Relaxed structures: bilayer ZnC4H2O4(H2O)2

The layers stand free in vacuum.

One layer alone (4 C, 6 H, 6 O and 1 Zn atoms), relaxed in r2SCAN+rVV10:
17
Lattice="3.3352 0.0068 0 -0.8193 8.7998 0 0 0 25.92" pbc="T T F"
H 1.205 3.95 13.348
O 0.47 6.849 13.693
H 0.945 5.58 13.773
H 0.521 0.442 14.097
O 1.249 4.577 14.076
C -0.136 7.161 14.756
C -0.523 8.577 14.921
O 2.941 2.459 15.256
Zn -0.405 4.404 15.485
O -0.427 6.355 15.694
C 3.034 0.234 16.024
C 2.649 1.649 16.189
H 1.989 8.369 16.847
O 1.273 4.228 16.881
H 1.579 3.21 17.177
O 2.04 1.959 17.254
H 1.312 4.849 17.615
